Relaxed structures from a DFT study of a Si dangling bond (backed by three N) near the interface of Si3N4 on the polar faces of GaN

They can include metastable forms and reference structures, such as a clean host or a free molecule. Learned potentials proposed many of the starting structures, and made any amorphous part.

A reaction's end (Ga75H22N146Si50, charge +1), relaxed in r2SCAN:
293
Lattice="11.4786 0 0 -0.4415 11.4701 0 -0.2932 -0.2245 23.9293" pbc="T T T"
H 7.254 10.3 0.022
N 10.162 1.234 0.442
N 0.034 6.634 0.539
N 9.185 4.408 0.689
N 1.689 0.436 0.831
N 6.995 1.968 0.787
N 3.842 2.72 0.835
N 0.764 3.569 0.837
N 6.132 4.983 0.765
N 2.17 8.861 0.832
N 10.543 9.64 0.785
N 4.303 11.096 0.783
N 3.059 5.78 0.853
N 8.306 7.358 0.93
N 5.267 8.082 0.894
N 7.421 10.406 1.011
Ga 8.737 2.499 1.261
Ga 9.236 10.974 1.324
Ga 0.407 1.68 1.364
Ga 5.695 3.171 1.415
Ga 10.954 4.876 1.426
Ga 4.75 6.267 1.42
Ga 1.79 7.034 1.369
Ga 10.137 7.846 1.355
Ga 0.846 10.189 1.392
Ga 6.534 0.277 1.451
Ga 3.371 0.907 1.46
Ga 2.588 4.093 1.468
Ga 7.846 5.564 1.469
Ga 3.919 9.341 1.497
Ga 6.999 8.618 1.565
N 0.359 1.745 3.336
N 8.799 2.507 3.27
N 10.97 4.836 3.341
N 10.109 7.851 3.312
N 9.224 10.941 3.299
N 6.536 0.201 3.4
N 3.476 0.952 3.405
N 5.657 3.263 3.369
N 2.573 4.007 3.407
N 7.877 5.552 3.383
N 4.816 6.32 3.385
N 1.696 7.093 3.35
N 3.913 9.368 3.413
N 0.819 10.128 3.362
N 7.005 8.616 3.465
Ga 1.685 0.454 3.994
Ga 10.095 1.24 3.995
Ga 7.015 1.999 3.966
Ga 3.904 2.738 4.031
Ga 0.807 3.512 4.001
Ga 9.214 4.27 3.987
Ga 6.104 5.033 4.024
Ga 3.026 5.811 3.989
Ga -0.048 6.606 4.02
Ga 8.355 7.339 4.021
Ga 2.125 8.866 4.024
Ga 10.535 9.651 3.979
Ga 7.459 10.431 4.01
Ga 5.231 8.087 4.061
Ga 4.347 11.161 4.058
N 7.011 1.99 5.933
N 9.219 4.278 5.935
N 10.533 9.651 5.938
N 1.691 0.461 5.963
N 10.097 1.227 5.957
N 3.906 2.747 5.979
N 0.813 3.513 5.955
N 6.118 5.036 5.964
N 3.025 5.809 5.95
N -0.062 6.586 5.964
N 8.348 7.347 5.959
N 5.23 8.099 5.993
N 2.133 8.879 5.971
N 7.458 10.418 5.96
N 4.346 11.163 6
Ga 6.563 0.211 6.6
Ga 3.45 0.969 6.623
Ga 0.384 1.735 6.626
Ga 8.767 2.495 6.588
Ga 5.677 3.247 6.594
Ga 2.58 4.027 6.601
Ga 10.984 4.792 6.593
Ga 7.888 5.556 6.565
Ga 4.787 6.303 6.602
Ga 1.716 7.089 6.596
Ga 10.107 7.881 6.603
Ga 7.008 8.627 6.578
Ga 3.898 9.374 6.613
Ga 0.813 10.155 6.623
Ga 9.22 10.915 6.61
N 8.764 2.5 8.54
N 5.672 3.24 8.546
N 10.997 4.794 8.546
N 7.885 5.569 8.503
N 4.793 6.292 8.549
N 1.722 7.092 8.538
N 7.001 8.629 8.522
N 6.552 0.197 8.562
N 3.45 0.971 8.579
N 0.395 1.731 8.601
N 2.582 4.022 8.56
N 10.114 7.908 8.553
N 3.897 9.359 8.553
N 0.823 10.154 8.597
N 9.22 10.913 8.571
Ga 9.209 4.303 9.128
Ga -0.049 6.605 9.139
Ga 8.339 7.358 9.122
Ga 5.239 8.085 9.141
Ga 10.092 1.231 9.195
Ga 6.999 1.981 9.187
Ga 3.902 2.754 9.213
Ga 0.838 3.518 9.241
Ga 6.133 5.021 9.154
Ga 3.018 5.804 9.198
Ga 2.139 8.862 9.222
Ga 7.449 10.399 9.184
Ga 4.323 11.144 9.172
Ga 1.713 0.448 9.286
Ga 10.551 9.683 9.281
N 8.35 7.38 11.04
N 10.071 1.246 11.137
N 9.202 4.342 11.055
N 6.147 4.988 11.107
N 3.011 5.805 11.146
N -0.055 6.639 11.061
N 5.252 8.049 11.081
N 4.282 11.096 11.111
N 6.999 1.96 11.158
N 3.902 2.761 11.173
N 0.833 3.531 11.242
N 2.152 8.835 11.183
N 7.437 10.394 11.154
N 1.729 0.435 11.28
N 10.562 9.746 11.319
Ga 10.965 4.87 11.646
Ga 6.484 0.153 11.706
Ga 8.779 2.565 11.696
Ga 7.875 5.624 11.71
Ga 4.802 6.252 11.702
Ga 10.097 7.902 11.729
Ga 7.003 8.591 11.702
Ga 3.938 9.284 11.747
Ga 5.677 3.221 11.767
Ga 1.681 7.052 11.813
Ga 3.506 0.97 11.854
Ga 0.355 1.717 11.855
Ga 2.609 4.056 11.917
Ga 9.134 11.002 11.858
Ga 0.935 10.107 12.005
H 0.205 1.527 13.393
N 6.099 -0.037 13.536
H 3.853 1.146 13.455
N 8.946 2.949 13.554
N 10.795 5.2 13.584
N 8.082 5.773 13.634
N 5.019 6.093 13.604
N 10 7.822 13.633
N 6.987 8.281 13.6
N 1.407 7.12 13.743
N 2.96 4.267 13.796
N 4.065 8.67 13.754
N 9.022 -0.009 13.933
N 5.583 3.129 13.855
H -0.01 4.536 13.995
N 1.575 9.808 13.963
H 6.556 3.365 14.085
Si 9.153 4.57 14.076
Si 8.403 7.413 14.139
H 4.272 9.612 14.124
Si 5.5 7.599 14.191
Si 4.569 4.633 14.346
Si -0.214 6.834 14.255
H 0.446 2.655 14.438
Si 5.56 1.305 14.534
Si 2.389 8.329 14.48
H 9.318 10.959 14.476
Si 6.954 11.171 14.607
Si 8.822 1.706 14.706
N 0.553 3.39 15.146
Si 0.891 10.586 15.249
N 7.235 1.364 15.26
Si 2.177 3.893 15.254
N 1.508 0.795 15.5
N 9.208 4.331 15.75
N 10.665 10.627 15.682
N 3.362 2.722 15.841
N 4.642 0.438 15.897
N 10.085 1.829 15.913
N 5.707 7.622 15.916
N 8.465 7.841 15.861
N 6.584 10.169 15.922
N -0.384 6.783 16.014
N 4.733 4.807 16.09
Si 10.615 3.449 16.159
N 2.806 8.028 16.178
Si -0.114 0.792 16.275
Si 3.009 1.159 16.272
H 9.102 5.141 16.343
N 1.968 5.247 16.388
Si 7.038 8.596 16.425
Si 9.818 7.595 16.882
Si 4.377 7.92 16.899
N 1.291 10.022 16.897
Si 5.263 10.858 16.907
H 6.412 2.032 17.044
Si 4.531 3.31 16.971
Si 0.52 5.748 17.137
Si 3.462 5.374 17.196
Si -0.359 10.191 17.301
H 6.911 6.082 17.415
N 4.254 9.564 17.532
N 11.085 4.205 17.601
Si 2.514 9.162 17.6
N 5.701 2.345 17.713
N 2.586 1.337 17.922
H 6.552 5.601 17.917
N 10.307 8.903 17.944
N -0.149 0.304 18.005
N 9.395 6.429 18.076
N 4.102 6.672 18.097
N 7.085 8.735 18.15
N 6.854 0.103 18.165
N 3.496 3.983 18.191
H 2.051 0.592 18.341
H 8.777 2.132 18.596
N 0.623 6.745 18.576
Si 2.661 2.716 18.927
Si 7.372 10.349 18.875
Si 10.123 3.853 19.043
Si 8.08 5.991 18.964
Si 5.913 1.254 19.142
N 9.651 2.194 19.115
N 2.111 8.844 19.338
Si 10.366 0.67 19.423
N 8.367 4.406 19.359
Si 10.612 6.512 19.381
N 8.975 10.659 19.502
Si 10.105 9.29 19.644
Si 6.472 8.143 19.716
Si 4.274 6.269 19.829
N 4.968 -0.073 19.945
Si 1.619 7.265 19.944
N 1.283 3.019 19.956
N 3.799 2.294 20.118
N 5.441 4.888 20.135
N 10.94 4.971 20.07
N 2.571 5.851 20.27
N 7.457 6.861 20.256
N 9.876 7.753 20.305
N 4.881 7.918 20.279
N 6.635 9.754 20.313
N 6.393 2.454 20.361
N 2.135 0.311 20.506
Si 7.114 3.998 20.463
Si 1.137 4.642 20.622
N -0.035 9.871 20.603
Si 1.715 10.058 20.587
Si 4.886 3.361 20.743
Si 3.769 0.735 20.796
Si 4.764 9.742 20.811
N 10.983 0.926 21.136
Si 1.124 1.589 21.057
H -0.395 10.684 21.121
N 0.694 7.354 21.541
Si 8.71 7.378 21.506
H 0.169 8.228 21.51
N 3.131 9.875 21.681
Si 7.248 10.105 21.918
N 8.357 0.286 22.149
N 7.367 4.289 22.179
N 0.775 4.826 22.322
N 8.196 8.751 22.313
N 4.516 3.641 22.399
N 9.546 6.022 22.358
N 5.523 10.149 22.4
H 7.565 0.817 22.533
N 4.078 0.939 22.468
Si 9.802 1.254 22.512
N 1.676 2.301 22.531
N 10.123 3.032 22.515
H 5.508 6.111 22.548
Si -0.156 6.234 22.66
Si 8.972 4.385 22.851
Si 3.429 2.406 23.047
Si 0.383 3.348 23.049
Si 5.785 4.716 22.954
Si 4.047 10.831 22.969
H 1.937 8.639 23.74
H 10.19 9.406 23.693
H 5.011 7.911 23.804
H 7.949 7.279 23.851

A reaction's end (Ga75H22N146Si50, charge +1), relaxed in HSE06:
293
Lattice="11.4786 0 0 -0.4415 11.4701 0 -0.2932 -0.2245 23.9293" pbc="T T T"
H 7.248 10.293 0.028
N 10.166 1.231 0.446
N 0.036 6.63 0.541
N 9.189 4.405 0.687
N 6.998 1.964 0.815
N 3.845 2.713 0.839
N 0.768 3.566 0.837
N 6.135 4.979 0.765
N 2.171 8.857 0.842
N 10.543 9.636 0.795
N 4.308 11.088 0.779
N 1.691 0.432 0.859
N 3.061 5.776 0.884
N 8.31 7.356 0.933
N 5.27 8.078 0.906
N 7.422 10.4 1.015
Ga 8.742 2.499 1.258
Ga 9.235 10.97 1.325
Ga 0.409 1.68 1.365
Ga 5.697 3.171 1.415
Ga 10.957 4.874 1.42
Ga 4.756 6.261 1.423
Ga 1.787 7.03 1.373
Ga 10.139 7.841 1.357
Ga 0.845 10.183 1.4
Ga 6.536 0.27 1.456
Ga 3.378 0.901 1.46
Ga 2.588 4.084 1.471
Ga 7.85 5.561 1.462
Ga 3.921 9.337 1.5
Ga 7.004 8.613 1.571
N 0.357 1.742 3.341
N 8.801 2.505 3.274
N 10.97 4.832 3.34
N 10.109 7.845 3.318
N 9.223 10.938 3.304
N 6.536 0.194 3.408
N 3.479 0.947 3.409
N 5.657 3.261 3.374
N 2.573 4 3.412
N 7.878 5.549 3.383
N 4.819 6.316 3.393
N 1.694 7.089 3.358
N 3.913 9.364 3.419
N 0.817 10.123 3.371
N 7.006 8.611 3.473
Ga 1.684 0.451 3.988
Ga 10.095 1.237 3.995
Ga 7.016 1.996 3.96
Ga 3.904 2.734 4.031
Ga 0.805 3.509 4
Ga 9.214 4.267 3.984
Ga 6.106 5.029 4.025
Ga 3.027 5.805 3.984
Ga -0.049 6.6 4.02
Ga 8.355 7.333 4.022
Ga 2.125 8.861 4.026
Ga 10.533 9.646 3.981
Ga 7.459 10.426 4.012
Ga 5.232 8.082 4.063
Ga 4.347 11.156 4.06
N 7.01 1.986 5.934
N 9.217 4.274 5.938
N 10.53 9.646 5.942
N 1.689 0.457 5.964
N 10.095 1.223 5.96
N 3.904 2.742 5.982
N 0.81 3.51 5.958
N 6.117 5.032 5.968
N 3.023 5.804 5.952
N -0.065 6.581 5.968
N 8.345 7.342 5.965
N 5.229 8.094 5.999
N 2.132 8.874 5.977
N 7.456 10.412 5.966
N 4.344 11.158 6.005
Ga 6.562 0.208 6.596
Ga 3.446 0.965 6.619
Ga 0.381 1.731 6.623
Ga 8.765 2.492 6.585
Ga 5.675 3.242 6.591
Ga 2.577 4.023 6.598
Ga 10.98 4.787 6.592
Ga 7.887 5.551 6.566
Ga 4.785 6.298 6.6
Ga 1.713 7.083 6.593
Ga 10.105 7.876 6.603
Ga 7.006 8.622 6.578
Ga 3.896 9.369 6.613
Ga 0.81 10.151 6.619
Ga 9.218 10.911 6.61
N 8.76 2.495 8.542
N 5.668 3.235 8.547
N 10.991 4.789 8.549
N 7.882 5.563 8.508
N 1.716 7.087 8.54
N 6.997 8.624 8.529
N 6.549 0.193 8.562
N 3.445 0.966 8.579
N 0.389 1.726 8.6
N 2.577 4.018 8.56
N 4.788 6.287 8.554
N 10.109 7.902 8.557
N 3.893 9.354 8.559
N 0.817 10.149 8.596
N 9.216 10.908 8.575
Ga 9.205 4.297 9.129
Ga -0.055 6.598 9.139
Ga 8.336 7.351 9.121
Ga 5.235 8.079 9.138
Ga 10.087 1.228 9.193
Ga 6.995 1.977 9.183
Ga 3.897 2.75 9.209
Ga 0.833 3.513 9.236
Ga 6.13 5.014 9.151
Ga 3.011 5.798 9.194
Ga 2.131 8.857 9.216
Ga 7.445 10.397 9.18
Ga 4.32 11.143 9.166
Ga 1.707 0.443 9.28
Ga 10.547 9.677 9.278
N 8.345 7.372 11.044
N 10.063 1.242 11.139
N 9.196 4.334 11.06
N 6.142 4.98 11.11
N 3.002 5.801 11.147
N -0.061 6.632 11.064
N 5.246 8.042 11.091
N 4.279 11.094 11.108
N 6.993 1.956 11.156
N 3.894 2.757 11.172
N 0.827 3.528 11.239
N 2.144 8.831 11.183
N 7.431 10.392 11.156
N 1.721 0.429 11.272
N 10.555 9.739 11.32
Ga 6.478 0.154 11.705
Ga 8.771 2.558 11.701
Ga 10.958 4.863 11.65
Ga 7.872 5.615 11.712
Ga 4.794 6.236 11.688
Ga 10.094 7.895 11.73
Ga 7.005 8.589 11.687
Ga 3.927 9.287 11.719
Ga 0.351 1.713 11.848
Ga 5.668 3.211 11.761
Ga 1.672 7.05 11.815
Ga 3.495 0.965 11.852
Ga 2.599 4.05 11.912
Ga 9.131 10.997 11.852
Ga 0.926 10.106 11.999
H 3.808 1.131 13.449
H 0.202 1.526 13.393
N 6.092 -0.023 13.539
N 8.918 2.94 13.562
N 10.784 5.191 13.589
N 8.07 5.766 13.64
N 5.013 6.083 13.608
N 9.99 7.81 13.633
N 6.978 8.276 13.598
N 1.393 7.126 13.744
N 2.944 4.271 13.799
N 4.058 8.676 13.767
N 9.012 -0.022 13.946
N 5.576 3.117 13.869
H -0.028 4.527 14.009
N 1.569 9.814 13.964
H 6.548 3.363 14.085
Si 9.144 4.561 14.083
Si 8.402 7.401 14.141
Si 5.478 7.614 14.108
H 4.267 9.624 14.114
Si 4.547 4.614 14.348
Si -0.226 6.824 14.264
H 0.445 2.658 14.458
Si 2.365 8.337 14.484
H 9.316 10.959 14.488
Si 5.577 1.309 14.559
Si 6.941 11.152 14.608
Si 8.823 1.694 14.716
N 0.549 3.393 15.16
Si 0.895 10.605 15.25
N 7.239 1.332 15.285
Si 2.168 3.906 15.268
N 1.523 0.812 15.505
N 10.672 10.653 15.671
N 3.384 2.757 15.846
N 9.199 4.325 15.752
N 4.644 0.454 15.899
N 10.092 1.834 15.906
N 5.704 7.525 15.932
N 8.46 7.827 15.862
N 6.51 10.099 15.887
N -0.391 6.776 16.014
N 4.739 4.85 16.091
H 5.822 6.505 16.115
Si 10.606 3.456 16.173
N 2.788 8.037 16.179
Si -0.101 0.81 16.278
Si 3.021 1.191 16.274
H 9.064 5.119 16.361
N 1.951 5.248 16.405
Si 7.078 8.595 16.466
Si 9.816 7.57 16.905
Si 4.32 7.937 16.943
N 1.278 10.034 16.891
Si 5.258 10.866 16.916
H 6.421 2.03 17.05
Si 4.554 3.339 16.986
Si 3.434 5.378 17.215
Si 0.49 5.741 17.159
Si -0.376 10.203 17.293
N 4.238 9.569 17.516
N 11.07 4.208 17.612
Si 2.479 9.174 17.614
N 5.702 2.343 17.707
N 2.583 1.362 17.916
H 6.826 6.035 17.869
N 10.295 8.914 17.929
N -0.146 0.316 17.999
N 9.408 6.426 18.097
N 4.086 6.679 18.098
N 6.836 0.102 18.158
N 3.516 3.994 18.202
N 7.085 8.762 18.159
H 2.017 0.629 18.316
N 0.61 6.748 18.584
H 8.738 2.147 18.698
Si 7.948 5.985 18.822
Si 2.688 2.72 18.943
Si 7.367 10.363 18.887
N 9.658 2.207 19.12
Si 10.073 3.885 19.056
Si 5.894 1.275 19.151
N 2.11 8.845 19.334
Si 10.37 0.685 19.424
N 8.37 4.422 19.351
Si 10.58 6.509 19.384
N 8.979 10.672 19.491
Si 10.11 9.295 19.637
Si 6.509 8.12 19.738
Si 4.289 6.263 19.84
N 4.983 -0.083 19.945
Si 1.607 7.261 19.942
N 1.327 3.029 19.974
N 3.857 2.269 20.091
N 10.948 4.973 20.075
N 5.437 4.893 20.173
N 2.575 5.86 20.263
N 7.506 6.856 20.257
N 9.9 7.772 20.316
N 4.899 7.917 20.265
N 6.645 9.749 20.32
N 6.416 2.47 20.359
Si 7.126 4.033 20.448
N 2.146 0.32 20.498
Si 1.138 4.652 20.62
N -0.023 9.89 20.579
Si 1.721 10.066 20.579
Si 3.782 0.717 20.8
Si 4.912 3.351 20.759
Si 4.785 9.738 20.807
N 10.998 0.932 21.136
Si 1.138 1.597 21.058
H -0.382 10.703 21.096
N 0.7 7.356 21.543
Si 8.704 7.37 21.48
H 0.155 8.216 21.495
N 3.144 9.888 21.664
Si 7.268 10.093 21.923
N 8.376 0.277 22.152
N 7.37 4.296 22.179
N 0.783 4.826 22.324
N 8.205 8.741 22.319
N 4.523 3.623 22.409
N 9.554 6.021 22.359
N 5.534 10.144 22.399
H 7.575 0.82 22.492
N 4.081 0.934 22.471
Si 9.813 1.254 22.515
N 1.683 2.298 22.539
N 10.13 3.029 22.525
H 5.491 6.106 22.56
Si -0.16 6.229 22.651
Si 8.977 4.39 22.845
Si 5.79 4.712 22.947
Si 0.386 3.348 23.047
Si 4.058 10.826 22.963
Si 3.433 2.398 23.051
H 10.183 9.397 23.706
H 5.018 7.905 23.818
H 1.933 8.635 23.752
H 7.963 7.289 23.854

A reaction's end (Ga75H22N146Si50, charge +1), relaxed in HSE06:
293
Lattice="11.4786 0 0 -0.4415 11.4701 0 -0.2932 -0.2245 23.9293" pbc="T T T"
H 7.255 10.295 0.023
N 10.163 1.233 0.442
N 0.031 6.634 0.532
N 9.186 4.408 0.685
N 6.997 1.966 0.806
N 3.843 2.719 0.832
N 0.765 3.569 0.833
N 6.133 4.982 0.763
N 2.169 8.861 0.839
N 10.543 9.64 0.793
N 4.306 11.092 0.777
N 1.689 0.436 0.851
N 3.058 5.78 0.873
N 8.308 7.359 0.932
N 5.268 8.081 0.902
N 7.422 10.402 1.01
Ga 8.739 2.499 1.263
Ga 9.235 10.973 1.328
Ga 0.408 1.681 1.365
Ga 5.695 3.171 1.416
Ga 10.956 4.875 1.421
Ga 4.751 6.266 1.424
Ga 1.786 7.033 1.371
Ga 10.137 7.846 1.36
Ga 0.845 10.188 1.402
Ga 6.535 0.273 1.454
Ga 3.376 0.906 1.458
Ga 2.587 4.088 1.469
Ga 7.847 5.564 1.465
Ga 3.919 9.34 1.5
Ga 7 8.616 1.571
N 0.358 1.744 3.338
N 8.8 2.507 3.272
N 10.97 4.835 3.337
N 10.109 7.848 3.316
N 9.223 10.94 3.302
N 6.537 0.197 3.403
N 3.479 0.951 3.405
N 5.657 3.262 3.37
N 2.573 4.003 3.408
N 7.878 5.551 3.381
N 4.818 6.318 3.389
N 1.694 7.092 3.353
N 3.913 9.367 3.416
N 0.818 10.126 3.369
N 7.006 8.614 3.47
Ga 1.686 0.454 3.992
Ga 10.095 1.239 3.997
Ga 7.015 1.997 3.963
Ga 3.904 2.736 4.032
Ga 0.806 3.511 4.001
Ga 9.214 4.27 3.986
Ga 6.105 5.031 4.026
Ga 3.026 5.808 3.986
Ga -0.049 6.603 4.021
Ga 8.355 7.336 4.024
Ga 2.125 8.864 4.027
Ga 10.534 9.649 3.983
Ga 7.459 10.429 4.014
Ga 5.232 8.085 4.064
Ga 4.347 11.16 4.06
N 7.011 1.988 5.933
N 9.219 4.276 5.936
N 3.025 5.806 5.949
N 10.532 9.648 5.941
N 1.691 0.459 5.963
N 10.097 1.225 5.959
N 3.905 2.744 5.98
N 0.812 3.512 5.955
N 6.119 5.033 5.965
N -0.063 6.583 5.966
N 8.347 7.344 5.962
N 5.23 8.096 5.996
N 2.134 8.876 5.974
N 7.458 10.415 5.964
N 4.346 11.16 6.002
Ga 6.563 0.209 6.601
Ga 3.45 0.966 6.623
Ga 0.384 1.733 6.625
Ga 8.766 2.494 6.587
Ga 5.677 3.244 6.594
Ga 2.58 4.025 6.6
Ga 10.983 4.79 6.594
Ga 7.888 5.553 6.568
Ga 4.787 6.3 6.602
Ga 1.715 7.086 6.596
Ga 10.106 7.878 6.605
Ga 7.007 8.625 6.58
Ga 3.898 9.371 6.615
Ga 0.813 10.153 6.622
Ga 9.219 10.912 6.613
N 8.763 2.497 8.54
N 5.672 3.237 8.546
N 10.995 4.791 8.547
N 7.885 5.565 8.506
N 4.792 6.289 8.55
N 1.72 7.088 8.539
N 7.001 8.626 8.525
N 6.552 0.194 8.563
N 3.45 0.966 8.579
N 0.394 1.728 8.599
N 2.582 4.02 8.56
N 10.112 7.904 8.555
N 3.897 9.356 8.556
N 0.821 10.149 8.595
N 9.219 10.91 8.574
Ga 9.209 4.3 9.129
Ga -0.05 6.601 9.14
Ga 8.338 7.354 9.124
Ga 5.239 8.081 9.142
Ga 10.091 1.229 9.193
Ga 6.998 1.978 9.186
Ga 3.902 2.751 9.212
Ga 0.838 3.515 9.238
Ga 6.132 5.017 9.155
Ga 3.018 5.8 9.199
Ga 2.138 8.859 9.22
Ga 7.447 10.396 9.187
Ga 4.324 11.141 9.174
Ga 1.712 0.444 9.282
Ga 10.55 9.679 9.281
N 8.348 7.375 11.043
N 10.069 1.244 11.136
N 9.203 4.337 11.057
N 6.146 4.982 11.109
N 3.01 5.803 11.148
N -0.056 6.635 11.063
N 5.251 8.043 11.084
N 4.284 11.089 11.114
N 6.999 1.958 11.158
N 3.901 2.756 11.171
N 0.834 3.529 11.238
N 2.15 8.831 11.182
N 7.435 10.391 11.16
N 1.727 0.429 11.271
N 10.559 9.741 11.319
Ga 10.965 4.866 11.646
Ga 6.483 0.153 11.71
Ga 8.778 2.561 11.697
Ga 7.876 5.619 11.711
Ga 4.803 6.246 11.706
Ga 10.094 7.897 11.731
Ga 7.002 8.585 11.706
Ga 3.936 9.277 11.744
Ga 0.358 1.714 11.845
Ga 5.673 3.215 11.766
Ga 1.679 7.05 11.814
Ga 3.502 0.963 11.853
Ga 2.61 4.052 11.915
Ga 9.134 11 11.852
Ga 0.933 10.104 12
H 0.211 1.525 13.391
N 6.105 -0.012 13.545
H 3.81 1.131 13.451
N 8.948 2.946 13.555
N 10.799 5.195 13.586
N 8.086 5.765 13.633
N 5.024 6.082 13.608
N 9.994 7.812 13.635
N 6.984 8.27 13.604
N 1.401 7.123 13.744
N 2.959 4.268 13.799
N 4.062 8.661 13.753
N 9.024 -0.002 13.941
N 5.58 3.12 13.866
H -0.011 4.533 14
N 1.573 9.806 13.964
H 6.551 3.363 14.088
Si 9.16 4.566 14.074
Si 8.401 7.402 14.141
H 4.271 9.599 14.125
Si 5.498 7.59 14.191
Si -0.219 6.829 14.254
Si 4.565 4.626 14.354
H 0.457 2.652 14.451
Si 2.385 8.329 14.481
H 9.319 10.969 14.483
Si 5.583 1.321 14.556
Si 6.957 11.181 14.614
Si 8.833 1.708 14.711
N 0.561 3.39 15.153
N 7.247 1.369 15.277
Si 2.182 3.901 15.26
Si 0.897 10.587 15.252
N 1.516 0.794 15.506
N 9.215 4.327 15.746
N 10.674 10.633 15.682
N 3.364 2.729 15.842
N 4.652 0.455 15.9
N 10.099 1.831 15.913
N 5.705 7.622 15.916
N 8.461 7.834 15.863
N 6.585 10.172 15.923
N -0.389 6.778 16.013
N 4.725 4.809 16.096
Si 10.622 3.451 16.158
N 2.807 8.03 16.179
Si -0.102 0.794 16.277
Si 3.016 1.166 16.273
H 9.108 5.135 16.34
N 1.964 5.249 16.395
Si 7.035 8.597 16.42
Si 9.818 7.592 16.881
Si 4.379 7.925 16.898
N 1.292 10.022 16.896
Si 5.266 10.864 16.907
Si 4.526 3.313 16.978
H 6.404 2.028 17.05
Si 0.511 5.748 17.138
Si 3.458 5.378 17.199
Si -0.356 10.192 17.3
H 6.931 6.085 17.443
N 4.252 9.569 17.523
N 11.081 4.213 17.601
Si 2.516 9.161 17.594
N 5.692 2.342 17.715
N 2.586 1.347 17.92
H 6.546 5.624 17.946
N 10.308 8.902 17.937
N -0.144 0.303 18.004
N 9.4 6.428 18.078
N 4.102 6.677 18.097
N 7.082 8.74 18.147
N 6.843 0.106 18.167
N 3.499 3.989 18.2
H 2.048 0.604 18.336
H 8.777 2.14 18.622
N 0.622 6.748 18.572
Si 2.668 2.718 18.932
Si 7.368 10.353 18.869
Si 10.126 3.861 19.042
Si 8.09 5.995 18.971
Si 5.899 1.26 19.144
N 9.664 2.201 19.113
N 2.116 8.843 19.332
Si 10.372 0.673 19.422
N 8.372 4.41 19.366
Si 10.617 6.518 19.384
N 8.975 10.663 19.492
Si 10.102 9.294 19.633
Si 6.473 8.148 19.712
Si 4.275 6.274 19.825
N 4.97 -0.074 19.945
Si 1.618 7.266 19.934
N 1.293 3.026 19.96
N 3.81 2.285 20.114
N 5.441 4.893 20.143
N 10.946 4.976 20.069
N 2.571 5.856 20.267
N 7.455 6.863 20.255
N 9.869 7.76 20.3
N 4.883 7.924 20.273
N 6.636 9.757 20.309
N 6.393 2.464 20.356
N 2.134 0.314 20.499
Si 7.109 4.009 20.464
Si 1.141 4.65 20.621
N -0.032 9.874 20.586
Si 1.717 10.061 20.574
Si 4.889 3.359 20.744
Si 3.768 0.726 20.799
Si 4.767 9.749 20.804
N 10.988 0.927 21.136
Si 1.128 1.595 21.054
H -0.39 10.685 21.105
N 0.682 7.348 21.52
Si 8.705 7.379 21.501
H 0.154 8.219 21.482
N 3.135 9.889 21.667
Si 7.251 10.104 21.912
N 8.366 0.28 22.152
N 7.367 4.291 22.178
N 0.774 4.827 22.32
N 8.189 8.746 22.311
N 4.517 3.636 22.398
N 9.543 6.022 22.352
N 5.525 10.151 22.391
H 7.572 0.816 22.519
N 4.074 0.938 22.469
Si 9.808 1.252 22.516
N 1.678 2.304 22.53
N 10.124 3.03 22.518
H 5.5 6.105 22.546
Si -0.164 6.23 22.65
Si 8.973 4.385 22.849
Si 3.429 2.405 23.044
Si 0.382 3.349 23.046
Si 5.784 4.713 22.95
Si 4.05 10.832 22.963
H 1.934 8.643 23.75
H 10.191 9.406 23.704
H 5.014 7.909 23.814
H 7.956 7.286 23.855
